Relaxed point defects in Cu5NiAl4 (R-3m)

Each is one defect in a periodic cell, named by the atoms that it adds and removes. Nearby atoms may have rearranged, and its site needn't be the most stable one. Unless it was free, the lattice is the bulk crystal's, which may come from another functional.

One Cu vacancy (Al28Cu34Ni7), relaxed in r2SCAN:
69
Lattice="-2.0558 -5.9345 8.4014 -6.1673 -1.1869 -8.4014 4.1116 -4.7476 -8.4014" pbc="T T T"
Cu -2.056 -5.935 -16.637
Al -2.056 -5.935 -11.906
Cu -2.046 -8.286 -10.897
Cu -4.097 -4.767 -10.897
Cu -0.024 -4.75 -10.897
Al -4.122 -7.144 -10.014
Al 0.025 -7.119 -10.014
Al -2.07 -3.54 -10.014
Cu -2.056 -5.935 -9.321
Cu -4.069 -9.52 -9.147
Cu 2.056 -5.885 -9.147
Cu -4.154 -2.398 -9.147
Cu -1.965 -8.244 -8.391
Cu -4.101 -4.858 -8.391
Cu -0.101 -4.702 -8.391
Cu -4.093 -7.268 -7.51
Cu 0.117 -7.032 -7.51
Cu -2.192 -3.504 -7.51
Al -2.056 -5.935 -6.769
Al -4.133 -9.692 -6.636
Al 2.237 -5.855 -6.636
Al -4.271 -2.256 -6.636
Cu -2.108 -8.326 -5.891
Cu 0.042 -4.784 -5.891
Cu -4.101 -4.693 -5.891
Al -2.103 -10.694 -4.99
Al -4.123 -7.106 -5.003
Al -0.008 -7.139 -5.003
Al -2.037 -3.559 -5.003
Al 2.09 -3.596 -4.99
Al -6.154 -3.514 -4.99
Ni -0.015 -9.503 -4.177
Ni -6.167 -5.918 -4.177
Ni -2.056 -5.935 -4.201
Ni 0.015 -2.382 -4.177
Ni -4.125 -9.467 -4.143
Ni 2.038 -5.96 -4.143
Ni -4.08 -2.377 -4.143
Al -2.052 -8.305 -3.381
Al -4.111 -4.752 -3.381
Al -0.005 -4.746 -3.381
Al -6.186 -8.306 -3.35
Al 2.063 -8.326 -3.35
Al -2.044 -1.172 -3.35
Cu -4.108 -7.132 -2.527
Cu 0.008 -7.113 -2.527
Cu -2.067 -3.558 -2.527
Al -2.056 -5.935 -1.661
Al 0.002 -9.478 -1.645
Al -6.153 -5.944 -1.645
Al -0.016 -2.381 -1.645
Cu -2.038 -8.296 -0.813
Cu -4.11 -4.769 -0.813
Cu -0.019 -4.738 -0.813
Cu -4.106 -7.124 -0.013
Cu 0 -7.115 -0.013
Cu -2.061 -3.564 -0.013
Cu -0.07 -9.488 0.852
Cu -6.126 -5.877 0.852
Cu -2.056 -5.935 0.856
Cu 0.029 -2.439 0.852
Al -2.11 -8.315 1.69
Al 0.033 -4.791 1.69
Al -4.09 -4.697 1.69
Cu -0.001 -7.168 2.52
Cu -4.151 -7.097 2.52
Cu -2.015 -3.539 2.52
Al -2.056 -5.935 3.422
Cu -2.056 -5.935 5.97
